Relaxed structures from a DFT study of an adatom of Pd on free-standing monolayer h-BN

They can include metastable forms and reference structures, such as a clean host or a free molecule. Learned potentials proposed many of the starting structures, and made any amorphous part.

A slab (B81N81Pd, charge -1, net moment 1 μB), relaxed in HSE06:
163
Lattice="22.4557 0 0 -11.2278 19.4472 0 0 0 16" pbc="T T F"
N -9.972 18.723 6.898
B 9.98 -0.002 7.04
B 12.477 -0.002 7.045
N 2.498 1.45 7.018
N 4.992 1.44 7.027
N 7.487 1.44 7.033
N 9.982 1.44 7.04
N 12.477 1.439 7.046
N 14.971 1.439 7.049
B 1.245 2.159 7.038
B 3.736 2.158 7.023
B 6.233 2.157 7.03
B 8.731 2.158 7.037
B 11.228 2.159 7.044
B 13.726 2.159 7.048
N -1.247 3.606 7.04
N 1.249 3.608 7.012
N 3.744 3.605 7.013
N 6.239 3.602 7.025
N 8.734 3.601 7.035
N 11.229 3.601 7.042
N 13.724 3.6 7.047
B -2.49 4.319 7.044
B 0.002 4.32 7.027
B 2.494 4.32 7.013
B 4.987 4.319 7.02
B 7.483 4.319 7.029
B 9.98 4.32 7.038
B 12.477 4.32 7.044
B 14.974 4.32 7.048
B 17.471 4.318 7.05
N -2.494 5.764 7.034
N 0.001 5.767 7.021
N 2.496 5.766 7.012
N 4.991 5.764 7.017
N 7.486 5.762 7.026
N 9.981 5.762 7.033
N 12.477 5.761 7.039
N 14.972 5.761 7.042
N 17.467 5.762 7.042
B -3.739 6.481 7.037
B -1.245 6.482 7.028
B 1.248 6.482 7.018
B 3.742 6.482 7.016
B 6.237 6.481 7.022
B 8.732 6.482 7.028
B 11.229 6.482 7.034
B 13.725 6.482 7.038
B 16.221 6.481 7.04
N -3.741 7.923 7.032
N -1.246 7.925 7.026
N 1.248 7.926 7.02
N 3.743 7.925 7.017
N 6.238 7.923 7.02
N 8.733 7.923 7.023
N 11.229 7.922 7.028
N 13.724 7.922 7.032
N 16.22 7.923 7.033
B -4.988 8.643 7.032
B -2.493 8.643 7.03
B 0.001 8.643 7.025
B 2.496 8.643 7.021
B 4.99 8.643 7.019
B 7.485 8.643 7.02
B 9.981 8.644 7.023
B 12.477 8.644 7.027
B 14.972 8.644 7.03
N -4.988 10.083 7.027
N -2.493 10.084 7.029
N 0.001 10.085 7.027
N 2.496 10.084 7.023
N 4.99 10.084 7.019
N 7.485 10.083 7.016
N 9.981 10.083 7.016
N 12.476 10.083 7.02
N 14.972 10.083 7.024
B -6.236 10.805 7.025
B -3.741 10.804 7.028
B -1.246 10.804 7.029
B 1.248 10.804 7.027
B 3.743 10.804 7.023
B 6.238 10.804 7.017
B 8.733 10.805 7.014
B 11.229 10.807 7.016
B 13.724 10.807 7.021
N -6.235 12.243 7.02
N -3.74 12.243 7.026
N -1.246 12.244 7.031
N 1.248 12.244 7.03
N 3.742 12.244 7.024
N 6.237 12.243 7.015
N 8.732 12.243 7.008
N 11.228 12.244 7.01
N 13.725 12.244 7.016
B -7.484 12.967 7.018
B -4.989 12.965 7.023
B -2.494 12.965 7.03
B 0.001 12.964 7.032
B 2.496 12.964 7.029
B 4.991 12.965 7.02
B 7.486 12.966 7.01
B 9.981 12.968 7.007
B 12.476 12.971 7.015
N -7.481 14.402 7.016
N -4.986 14.403 7.021
N -2.492 14.404 7.03
N 0.001 14.404 7.035
N 2.495 14.404 7.032
N 4.988 14.403 7.021
N 7.482 14.402 7.006
N 9.978 14.402 7.002
N 12.477 14.404 7.014
B -8.731 15.131 7.021
B -6.237 15.127 7.019
B -3.742 15.125 7.027
B -1.247 15.125 7.034
B 1.248 15.125 7.036
B 3.743 15.125 7.029
B 6.238 15.125 7.017
B 8.733 15.127 7.005
B 11.227 15.133 7.011
N -8.724 16.559 7.021
N -6.231 16.563 7.015
N -3.738 16.564 7.027
N -1.245 16.565 7.036
N 1.248 16.565 7.039
N 3.741 16.564 7.033
N 6.234 16.563 7.022
N 8.727 16.562 7.007
N 11.221 16.559 7.01
B -7.485 17.287 7.024
B -4.991 17.285 7.025
B -2.495 17.285 7.034
B 0.001 17.285 7.04
B 2.496 17.285 7.039
B 4.992 17.285 7.033
B 7.487 17.285 7.025
B 9.98 17.289 7.032
N -7.475 18.723 7.026
N -4.985 18.725 7.027
N -2.492 18.725 7.035
N 0.001 18.726 7.042
N 2.495 18.726 7.043
N 4.989 18.725 7.04
N 7.482 18.724 7.04
B -6.241 19.443 7.032
B -3.744 19.445 7.033
B 3.745 19.445 7.045
B 6.243 19.444 7.047
N 17.466 1.439 7.055
N 19.961 1.44 7.076
N 0.001 1.453 7.076
B -1.237 2.156 7.069
B 16.223 2.158 7.053
B 18.722 2.155 7.064
N 16.22 3.601 7.051
N 18.715 3.601 7.053
B -9.98 17.29 7.062
N 9.97 18.72 7.072
B -8.735 19.445 7.066
B 8.742 19.44 7.068
B -11.214 19.439 7.202
Pd -10.151 18.82 9.102

A slab (B81N81Pd, charge -2), relaxed in HSE06:
163
Lattice="22.4557 0 0 -11.2278 19.4472 0 0 0 16" pbc="T T F"
B 7.488 -0.002 6.913
B 9.983 -0.002 6.89
B 12.478 -0.002 6.878
B 14.973 -0.002 6.882
N 4.996 1.438 6.949
N 7.489 1.439 6.917
N 9.983 1.439 6.894
N 12.477 1.439 6.882
N 14.971 1.439 6.886
N 17.465 1.438 6.913
B 6.24 2.159 6.934
B 8.735 2.159 6.906
B 11.23 2.159 6.888
B 13.726 2.159 6.884
B 16.221 2.159 6.9
B 18.716 2.157 6.944
N 6.241 3.6 6.931
N 8.736 3.6 6.905
N 11.23 3.6 6.889
N 13.725 3.6 6.886
N 16.22 3.6 6.901
N 18.714 3.601 6.938
B -2.491 4.321 6.946
B 4.99 4.319 6.942
B 7.487 4.319 6.915
B 9.982 4.32 6.896
B 12.478 4.32 6.887
B 14.974 4.319 6.892
B 17.47 4.319 6.914
N -2.493 5.764 6.918
N 0.003 5.765 6.928
N 2.498 5.764 6.933
N 4.993 5.761 6.924
N 7.488 5.761 6.907
N 9.983 5.761 6.893
N 12.478 5.761 6.886
N 14.973 5.761 6.889
N 17.468 5.761 6.902
B -3.739 6.481 6.903
B -1.245 6.482 6.914
B 1.25 6.482 6.92
B 3.744 6.481 6.919
B 6.239 6.48 6.909
B 8.735 6.481 6.897
B 11.23 6.481 6.888
B 13.726 6.481 6.886
B 16.222 6.48 6.892
N -3.74 7.923 6.889
N -1.245 7.924 6.894
N 1.25 7.924 6.897
N 3.745 7.923 6.898
N 6.24 7.922 6.896
N 8.735 7.922 6.891
N 11.23 7.922 6.887
N 13.725 7.922 6.884
N 16.22 7.922 6.885
B -4.987 8.642 6.885
B -2.492 8.642 6.886
B 0.003 8.642 6.888
B 2.497 8.642 6.891
B 4.992 8.642 6.891
B 7.487 8.642 6.89
B 9.983 8.642 6.888
B 12.478 8.642 6.886
B 14.974 8.642 6.884
N -4.988 10.083 6.881
N -2.493 10.084 6.877
N 0.003 10.084 6.875
N 2.498 10.084 6.876
N 4.993 10.083 6.879
N 7.488 10.082 6.883
N 9.983 10.082 6.887
N 12.478 10.082 6.888
N 14.973 10.082 6.885
B -6.235 10.803 6.884
B -3.74 10.803 6.878
B -1.245 10.803 6.873
B 1.25 10.803 6.871
B 3.745 10.803 6.873
B 6.24 10.803 6.879
B 8.735 10.803 6.886
B 11.23 10.803 6.891
B 13.726 10.803 6.89
N -6.235 12.243 6.889
N -3.74 12.243 6.878
N -1.245 12.244 6.869
N 1.25 12.244 6.864
N 3.745 12.243 6.866
N 6.24 12.243 6.875
N 8.735 12.243 6.888
N 11.23 12.243 6.898
N 13.726 12.243 6.897
B -7.482 12.964 6.898
B -4.987 12.964 6.887
B -2.492 12.964 6.874
B 0.003 12.963 6.866
B 2.497 12.963 6.863
B 4.992 12.964 6.87
B 7.487 12.964 6.883
B 9.983 12.965 6.899
B 12.478 12.965 6.905
N -7.481 14.403 6.91
N -4.987 14.403 6.894
N -2.492 14.404 6.877
N 0.002 14.404 6.865
N 2.497 14.404 6.862
N 4.992 14.403 6.869
N 7.487 14.403 6.888
N 9.982 14.403 6.912
N 12.478 14.403 6.921
B -8.73 15.125 6.925
B -6.235 15.124 6.908
B -3.74 15.124 6.889
B -1.245 15.124 6.873
B 1.25 15.124 6.864
B 3.745 15.124 6.866
B 6.24 15.124 6.881
B 8.735 15.125 6.907
B 11.23 15.127 6.93
N -8.728 16.562 6.942
N -6.233 16.563 6.919
N -3.739 16.564 6.897
N -1.245 16.564 6.878
N 1.25 16.564 6.867
N 3.744 16.564 6.869
N 6.238 16.563 6.887
N 8.733 16.562 6.921
B -7.482 17.285 6.939
B -4.987 17.285 6.913
B -2.492 17.285 6.891
B 0.002 17.285 6.874
B 2.497 17.285 6.869
B 4.992 17.285 6.88
B 7.487 17.285 6.91
N -4.985 18.724 6.922
N -2.491 18.725 6.897
N 0.002 18.725 6.879
N 2.497 18.725 6.874
N 4.99 18.724 6.886
N 7.484 18.723 6.919
B -6.235 19.445 6.943
B 6.24 19.445 6.907
N 0.003 1.439 6.962
N 2.506 1.436 6.996
N 19.954 1.436 6.972
B 3.745 2.158 6.974
B 21.204 2.163 7.043
N -1.247 3.609 6.975
N 1.252 3.609 6.986
N 3.746 3.601 6.965
B 0.002 4.322 6.966
B 2.496 4.321 6.965
N 11.23 16.563 6.955
B -9.976 17.286 6.966
B 9.981 17.286 6.954
N -9.971 18.719 6.992
N -7.479 18.723 6.951
N 9.976 18.719 6.979
B -8.729 19.445 6.983
B 8.733 19.445 6.959
B 1.256 2.163 7.054
B 11.23 19.438 7.051
Pd -0.012 1.442 9.138

A slab (B81N81Pd, charge +1, net moment 1 μB), relaxed in rev-vdW-DF2:
163
Lattice="22.5838 0 0 -11.2919 19.5581 0 0 0 16" pbc="T T F"
B 5.03 0.003 6.907
B 7.533 0.002 6.877
B 10.04 0.001 6.863
B 12.546 0 6.858
B 15.052 0.001 6.86
B 17.559 0.002 6.873
B 20.062 0.003 6.904
N 5.02 1.45 6.902
N 7.529 1.449 6.876
N 10.038 1.449 6.864
N 12.546 1.449 6.86
N 15.054 1.449 6.862
N 17.563 1.449 6.874
N 20.071 1.45 6.901
N -0.004 1.454 6.935
N 2.512 1.454 6.935
B 1.254 2.182 6.919
B 3.772 2.182 6.906
B 6.28 2.177 6.883
B 8.786 2.174 6.868
B 11.292 2.174 6.861
B 13.8 2.174 6.86
B 16.306 2.174 6.866
B 18.812 2.177 6.882
B 21.32 2.182 6.906
N -1.258 3.624 6.888
N 1.254 3.622 6.893
N 3.766 3.624 6.888
N 6.274 3.623 6.876
N 8.783 3.622 6.867
N 11.292 3.622 6.862
N 13.8 3.622 6.861
N 16.309 3.622 6.865
N 18.817 3.623 6.875
B 5.023 4.35 6.876
B 7.531 4.349 6.868
B 10.039 4.347 6.863
B 12.546 4.346 6.861
B 15.053 4.347 6.862
B 17.561 4.349 6.867
B 20.069 4.35 6.876
B -0.004 4.351 6.883
B 2.512 4.351 6.883
N -2.511 5.796 6.868
N -0.001 5.794 6.871
N 2.509 5.794 6.871
N 5.019 5.796 6.868
N 7.528 5.795 6.864
N 10.037 5.795 6.862
N 12.546 5.795 6.861
N 15.055 5.795 6.861
N 17.563 5.795 6.864
B -1.257 6.521 6.866
B 1.254 6.521 6.867
B 3.765 6.521 6.865
B 6.275 6.521 6.863
B 8.783 6.519 6.861
B 11.291 6.519 6.861
B 13.8 6.519 6.861
B 16.308 6.519 6.861
B 18.816 6.521 6.863
N -3.765 7.968 6.86
N -1.256 7.968 6.861
N 1.254 7.967 6.861
N 3.764 7.968 6.86
N 6.273 7.968 6.859
N 8.782 7.968 6.86
N 11.291 7.967 6.861
N 13.8 7.967 6.862
N 16.309 7.968 6.861
B -5.02 8.692 6.86
B -2.511 8.692 6.859
B -0.002 8.693 6.859
B 2.51 8.693 6.858
B 5.019 8.692 6.858
B 7.528 8.692 6.858
B 10.037 8.691 6.86
B 12.546 8.69 6.862
B 15.054 8.691 6.861
N -5.019 10.14 6.861
N -2.51 10.141 6.858
N -0.001 10.141 6.856
N 2.509 10.141 6.855
N 5.018 10.141 6.855
N 7.527 10.14 6.857
N 10.037 10.14 6.862
N 12.546 10.14 6.865
N 15.055 10.14 6.864
B -3.765 10.865 6.859
B -1.255 10.865 6.857
B 1.254 10.865 6.855
B 3.763 10.865 6.854
B 6.273 10.865 6.856
B 8.782 10.862 6.86
B 11.291 10.861 6.866
B 13.801 10.861 6.867
B 16.31 10.862 6.863
N -6.274 12.312 6.868
N -3.765 12.314 6.861
N -1.256 12.314 6.857
N 1.254 12.314 6.854
N 3.764 12.314 6.854
N 6.273 12.314 6.856
N 8.782 12.312 6.864
N 11.291 12.312 6.873
N 13.801 12.312 6.875
B -5.018 13.036 6.866
B -2.51 13.037 6.859
B -0.001 13.039 6.855
B 2.509 13.039 6.853
B 5.018 13.037 6.855
B 7.526 13.036 6.861
B 10.035 13.032 6.873
B 12.546 13.03 6.881
B 15.056 13.032 6.876
N -7.528 14.484 6.888
N -5.02 14.487 6.871
N -2.511 14.488 6.861
N -0.001 14.487 6.856
N 2.509 14.487 6.854
N 5.019 14.488 6.856
N 7.528 14.487 6.865
N 10.036 14.484 6.884
N 12.546 14.484 6.9
B -6.272 15.206 6.883
B -3.763 15.211 6.867
B -1.254 15.212 6.858
B 1.254 15.211 6.855
B 3.762 15.212 6.855
B 6.271 15.211 6.861
B 8.78 15.206 6.878
B 11.288 15.199 6.904
B 13.804 15.199 6.906
N -8.78 16.655 6.935
N -6.274 16.66 6.893
N -3.765 16.661 6.871
N -1.255 16.661 6.86
N 1.254 16.661 6.856
N 3.763 16.661 6.856
N 6.273 16.661 6.865
N 8.782 16.66 6.888
N 11.288 16.655 6.933
B -7.52 17.38 6.919
B -5.013 17.385 6.883
B -2.507 17.385 6.866
B 0 17.385 6.858
B 2.508 17.385 6.856
B 5.015 17.385 6.861
B 7.521 17.385 6.878
B 10.028 17.38 6.916
N -7.522 18.833 6.935
N -5.016 18.834 6.888
N -2.508 18.834 6.868
N 0 18.834 6.859
N 2.508 18.834 6.858
N 5.016 18.834 6.864
N 7.524 18.834 6.884
N 10.03 18.833 6.933
B 2.536 0.015 6.976
B 22.556 0.015 6.975
B 12.546 17.354 6.975
N -10.038 18.833 7.028
Pd -10.022 18.839 9.147

A slab (B144N144Pd, charge +1, net moment 1 μB), relaxed in r2SCAN+rVV10:
289
Lattice="29.9931 0 0 -14.9966 25.9748 0 0 0 16" pbc="T T F"
B 5.013 0.004 6.927
B 7.506 0.002 6.896
B 10.002 0.002 6.876
B 12.499 0.001 6.865
B 14.997 0.001 6.861
B 17.495 0.001 6.861
B 19.993 0.001 6.867
B 22.49 0.002 6.878
B 24.986 0.002 6.898
B 27.479 0.004 6.927
N 5.001 1.444 6.922
N 7.5 1.444 6.894
N 9.999 1.444 6.875
N 12.498 1.444 6.864
N 14.996 1.443 6.86
N 17.495 1.443 6.861
N 19.994 1.444 6.866
N 22.493 1.444 6.878
N 24.991 1.444 6.897
N 27.49 1.444 6.924
B 1.249 2.175 6.937
B 3.76 2.175 6.927
B 6.257 2.17 6.902
B 8.753 2.167 6.881
B 11.25 2.166 6.868
B 13.748 2.166 6.861
B 16.246 2.165 6.859
B 18.743 2.166 6.862
B 21.241 2.166 6.871
B 23.738 2.167 6.885
B 26.235 2.169 6.905
B 28.732 2.174 6.928
N -1.253 3.61 6.912
N 1.249 3.608 6.916
N 3.751 3.61 6.911
N 6.251 3.609 6.894
N 8.75 3.609 6.877
N 11.248 3.608 6.865
N 13.747 3.608 6.859
N 16.246 3.608 6.858
N 18.745 3.608 6.861
N 21.243 3.608 6.869
N 23.742 3.609 6.881
N 26.241 3.609 6.897
B -0.004 4.335 6.906
B 2.503 4.335 6.905
B 5.005 4.334 6.896
B 7.503 4.333 6.881
B 10.001 4.331 6.868
B 12.499 4.33 6.86
B 14.997 4.33 6.857
B 17.495 4.33 6.858
B 19.993 4.33 6.863
B 22.49 4.331 6.872
B 24.989 4.333 6.885
B 27.487 4.334 6.898
N -2.502 5.773 6.887
N -0.001 5.772 6.892
N 2.5 5.772 6.891
N 5 5.773 6.884
N 7.5 5.773 6.874
N 9.999 5.773 6.864
N 12.498 5.772 6.858
N 14.996 5.772 6.856
N 17.495 5.772 6.857
N 19.994 5.772 6.861
N 22.493 5.773 6.869
N 24.992 5.773 6.878
B -3.754 6.497 6.878
B -1.253 6.497 6.885
B 1.249 6.496 6.886
B 3.751 6.497 6.883
B 6.252 6.497 6.875
B 8.751 6.495 6.866
B 11.249 6.495 6.859
B 13.748 6.494 6.856
B 16.246 6.494 6.856
B 18.744 6.494 6.858
B 21.243 6.495 6.863
B 23.741 6.495 6.87
N -3.751 7.937 6.872
N -1.251 7.936 6.876
N 1.249 7.935 6.877
N 3.749 7.936 6.874
N 6.249 7.937 6.868
N 8.749 7.937 6.862
N 11.248 7.937 6.857
N 13.747 7.937 6.855
N 16.246 7.937 6.855
N 18.745 7.937 6.857
N 21.244 7.937 6.861
N 23.743 7.937 6.866
B -5.001 8.66 6.867
B -2.502 8.66 6.871
B -0.001 8.66 6.873
B 2.5 8.66 6.872
B 5 8.66 6.868
B 7.5 8.66 6.863
B 9.999 8.659 6.858
B 12.498 8.658 6.855
B 14.996 8.658 6.854
B 17.495 8.658 6.856
B 19.994 8.658 6.858
B 22.492 8.659 6.862
N -5 10.101 6.863
N -2.5 10.101 6.866
N -0.001 10.1 6.867
N 2.499 10.1 6.866
N 4.999 10.101 6.863
N 7.499 10.101 6.859
N 9.998 10.101 6.856
N 12.497 10.101 6.855
N 14.996 10.101 6.855
N 17.495 10.101 6.856
N 19.995 10.101 6.858
N 22.494 10.101 6.86
B -6.25 10.823 6.861
B -3.751 10.823 6.863
B -1.251 10.823 6.864
B 1.249 10.823 6.864
B 3.749 10.823 6.863
B 6.249 10.823 6.86
B 8.749 10.823 6.857
B 11.248 10.822 6.855
B 13.747 10.822 6.855
B 16.246 10.821 6.856
B 18.745 10.822 6.857
B 21.244 10.822 6.859
N -6.249 12.265 6.86
N -3.75 12.265 6.861
N -1.25 12.265 6.861
N 1.249 12.265 6.861
N 3.749 12.265 6.86
N 6.248 12.265 6.858
N 8.748 12.265 6.857
N 11.247 12.265 6.856
N 13.747 12.265 6.857
N 16.246 12.265 6.858
N 18.745 12.265 6.859
N 21.244 12.265 6.859
B -7.499 12.986 6.86
B -5 12.987 6.86
B -2.5 12.987 6.86
B -0.001 12.987 6.86
B 2.499 12.987 6.86
B 4.999 12.987 6.858
B 7.498 12.987 6.857
B 9.998 12.986 6.857
B 12.497 12.985 6.858
B 14.996 12.985 6.859
B 17.496 12.985 6.86
B 19.995 12.985 6.86
N -7.499 14.43 6.862
N -5 14.43 6.861
N -2.5 14.43 6.86
N -0.001 14.43 6.859
N 2.499 14.43 6.858
N 4.999 14.43 6.858
N 7.498 14.43 6.858
N 9.997 14.43 6.859
N 12.497 14.429 6.862
N 14.996 14.429 6.864
N 17.496 14.429 6.865
N 19.995 14.429 6.864
B -8.748 15.149 6.865
B 11.247 15.149 6.863
B 13.746 15.148 6.866
B 16.246 15.147 6.868
B 18.745 15.148 6.867
B -6.249 15.15 6.862
B -3.75 15.151 6.86
B -1.25 15.152 6.859
B 1.249 15.151 6.858
B 3.749 15.152 6.858
B 6.248 15.151 6.858
B 8.748 15.15 6.86
N -8.749 16.594 6.87
N -6.249 16.594 6.865
N -3.75 16.595 6.861
N -1.25 16.595 6.859
N 1.249 16.595 6.858
N 3.749 16.595 6.859
N 6.249 16.595 6.86
N 8.748 16.594 6.863
N 11.247 16.594 6.868
N 13.746 16.593 6.873
N 16.246 16.592 6.877
N 18.745 16.593 6.875
B -9.997 17.311 6.876
B -7.498 17.314 6.869
B -4.999 17.315 6.864
B -2.5 17.316 6.861
B -0.001 17.316 6.859
B 2.499 17.316 6.859
B 4.998 17.316 6.86
B 7.497 17.315 6.863
B 9.997 17.314 6.868
B 12.496 17.311 6.874
B 14.996 17.31 6.881
B 17.496 17.31 6.881
N -9.998 18.757 6.885
N -7.499 18.759 6.875
N -5 18.76 6.867
N -2.5 18.76 6.862
N -0.001 18.76 6.86
N 2.499 18.76 6.859
N 4.999 18.76 6.861
N 7.499 18.76 6.866
N 9.998 18.759 6.873
N 12.497 18.757 6.884
N 14.996 18.756 6.893
N 17.496 18.756 6.894
B -8.747 19.477 6.883
B -6.248 19.479 6.872
B -3.749 19.481 6.865
B -1.25 19.481 6.861
B 1.249 19.481 6.859
B 3.748 19.481 6.861
B 6.248 19.481 6.864
B 8.747 19.479 6.871
B 11.245 19.477 6.882
B 13.745 19.473 6.895
B 16.246 19.471 6.902
B 18.747 19.473 6.895
N -11.247 20.921 6.91
N -8.749 20.923 6.891
N -6.25 20.924 6.877
N -3.75 20.924 6.867
N -1.25 20.924 6.862
N 1.249 20.924 6.86
N 3.749 20.924 6.862
N 6.249 20.924 6.867
N 8.748 20.924 6.876
N 11.248 20.923 6.89
N 13.746 20.921 6.909
N 16.246 20.921 6.922
B -9.995 21.639 6.905
B -7.496 21.644 6.886
B -4.997 21.646 6.873
B -2.499 21.645 6.864
B 0 21.646 6.861
B 2.499 21.646 6.861
B 4.998 21.646 6.865
B 7.496 21.646 6.873
B 9.995 21.644 6.886
B 12.494 21.639 6.904
B 14.993 21.631 6.926
B 17.499 21.631 6.926
N -9.998 23.088 6.915
N -7.499 23.089 6.892
N -4.999 23.089 6.875
N -2.5 23.089 6.865
N 0 23.089 6.861
N 2.499 23.089 6.861
N 4.998 23.089 6.866
N 7.498 23.089 6.876
N 9.997 23.089 6.892
N 12.497 23.088 6.915
N 14.993 23.083 6.95
B -11.238 23.804 6.937
B -8.741 23.81 6.905
B -6.245 23.811 6.884
B -3.747 23.811 6.87
B -1.249 23.811 6.863
B 1.249 23.81 6.861
B 3.747 23.811 6.863
B 6.246 23.811 6.871
B 8.743 23.811 6.884
B 11.24 23.81 6.905
B 13.737 23.805 6.936
N -8.745 25.254 6.911
N -6.247 25.254 6.885
N -3.749 25.254 6.87
N -1.25 25.254 6.862
N 1.249 25.253 6.861
N 3.748 25.254 6.864
N 6.247 25.254 6.872
N 8.746 25.254 6.887
N 11.244 25.254 6.911
B 2.527 0.016 6.974
B 29.964 0.016 6.974
N -0.003 1.448 6.951
N 2.502 1.448 6.951
N -12.495 23.083 6.951
B 16.246 23.777 6.974
N -13.747 25.253 7.024
N -11.242 25.253 6.95
N 13.741 25.253 6.95
Pd -13.712 25.273 9.146

A slab (B81N81Pd), relaxed in rev-vdW-DF2:
163
Lattice="22.5838 0 0 -11.2919 19.5581 0 0 0 16" pbc="T T F"
B 7.53 0 6.913
B 10.038 0 6.882
B 12.546 0 6.871
B 15.055 0 6.882
B 17.563 0 6.912
N 7.529 1.449 6.913
N 10.038 1.449 6.883
N 12.546 1.449 6.872
N 15.055 1.449 6.882
N 17.564 1.449 6.912
B 6.274 2.174 6.929
B 8.783 2.173 6.895
B 11.292 2.173 6.875
B 13.801 2.173 6.875
B 16.31 2.173 6.893
B 18.819 2.174 6.927
N -1.256 3.626 6.932
N 1.255 3.626 6.938
N 3.765 3.626 6.933
N 6.274 3.623 6.914
N 8.783 3.622 6.889
N 11.292 3.622 6.873
N 13.801 3.622 6.872
N 16.31 3.622 6.888
N 18.819 3.623 6.913
B -2.511 4.348 6.913
B -0.001 4.349 6.924
B 2.51 4.349 6.925
B 5.02 4.348 6.914
B 7.528 4.347 6.896
B 10.037 4.346 6.878
B 12.546 4.346 6.87
B 15.055 4.346 6.877
B 17.565 4.347 6.894
N -2.51 5.797 6.894
N 0 5.797 6.901
N 2.509 5.797 6.902
N 5.019 5.797 6.896
N 7.528 5.796 6.885
N 10.037 5.795 6.874
N 12.546 5.795 6.869
N 15.056 5.795 6.873
N 17.565 5.796 6.883
B -3.765 6.52 6.883
B -1.255 6.521 6.89
B 1.255 6.521 6.893
B 3.764 6.521 6.891
B 6.274 6.52 6.885
B 8.783 6.52 6.877
B 11.292 6.519 6.871
B 13.801 6.519 6.87
B 16.31 6.52 6.875
N -3.764 7.969 6.873
N -1.255 7.969 6.875
N 1.255 7.969 6.875
N 3.764 7.969 6.876
N 6.273 7.969 6.876
N 8.783 7.968 6.875
N 11.292 7.968 6.874
N 13.801 7.968 6.873
N 16.31 7.968 6.873
B -5.019 8.693 6.872
B -2.51 8.693 6.87
B 0 8.693 6.869
B 2.509 8.693 6.87
B 5.019 8.693 6.872
B 7.528 8.693 6.874
B 10.037 8.692 6.877
B 12.546 8.692 6.878
B 15.056 8.692 6.875
N -5.018 10.141 6.873
N -2.509 10.141 6.864
N 0 10.142 6.859
N 2.509 10.142 6.86
N 5.018 10.141 6.866
N 7.528 10.141 6.875
N 10.037 10.141 6.884
N 12.546 10.141 6.889
N 15.056 10.141 6.883
B -6.273 10.865 6.883
B -3.764 10.865 6.869
B -1.255 10.866 6.86
B 1.255 10.866 6.856
B 3.764 10.866 6.861
B 6.273 10.865 6.871
B 8.782 10.865 6.884
B 11.292 10.865 6.895
B 13.801 10.865 6.894
N -6.272 12.313 6.894
N -3.763 12.314 6.873
N -1.254 12.314 6.858
N 1.255 12.314 6.853
N 3.764 12.314 6.859
N 6.272 12.314 6.875
N 8.781 12.313 6.895
N 11.291 12.313 6.913
N 13.801 12.313 6.913
B -7.527 13.037 6.913
B -5.018 13.038 6.889
B -2.509 13.038 6.867
B 0 13.039 6.855
B 2.509 13.039 6.856
B 5.018 13.038 6.869
B 7.527 13.038 6.89
B 10.036 13.037 6.913
B 12.546 13.038 6.928
N -7.526 14.485 6.932
N -5.017 14.486 6.9
N -2.508 14.487 6.873
N 0 14.487 6.858
N 2.509 14.487 6.858
N 5.018 14.487 6.874
N 7.526 14.486 6.9
N 10.035 14.485 6.932
B -6.271 15.21 6.924
B -3.763 15.211 6.891
B -1.254 15.212 6.867
B 1.255 15.212 6.859
B 3.763 15.212 6.868
B 6.272 15.211 6.891
B 8.781 15.21 6.923
N -6.27 16.659 6.938
N -3.762 16.66 6.9
N -1.254 16.66 6.873
N 1.255 16.661 6.863
N 3.763 16.66 6.873
N 6.271 16.66 6.9
N 8.779 16.659 6.937
B -5.016 17.384 6.924
B -2.508 17.385 6.888
B 0 17.385 6.869
B 2.509 17.385 6.869
B 5.017 17.385 6.888
B 7.525 17.384 6.923
N -5.015 18.833 6.932
N -2.508 18.834 6.894
N 0 18.834 6.872
N 2.509 18.834 6.872
N 5.017 18.834 6.893
N 7.524 18.833 6.931
B 5.023 0 6.962
B 20.07 0 6.961
N 5.02 1.45 6.958
N 20.072 1.45 6.957
N -0.003 1.458 6.993
N 2.512 1.458 6.993
B -1.257 2.177 6.961
B 1.255 2.178 6.975
B 3.766 2.177 6.962
N 12.546 14.485 6.957
B -8.78 15.208 6.961
B 11.289 15.208 6.961
N -8.776 16.654 6.994
N 11.285 16.654 6.993
B -7.523 17.382 6.975
B 10.033 17.382 6.974
N -10.037 18.834 7.031
N -7.519 18.831 6.994
N 10.028 18.831 6.993
B 2.526 0.01 7.065
B 22.567 0.009 7.065
B 12.546 17.366 7.064
Pd -10.042 18.837 9.147
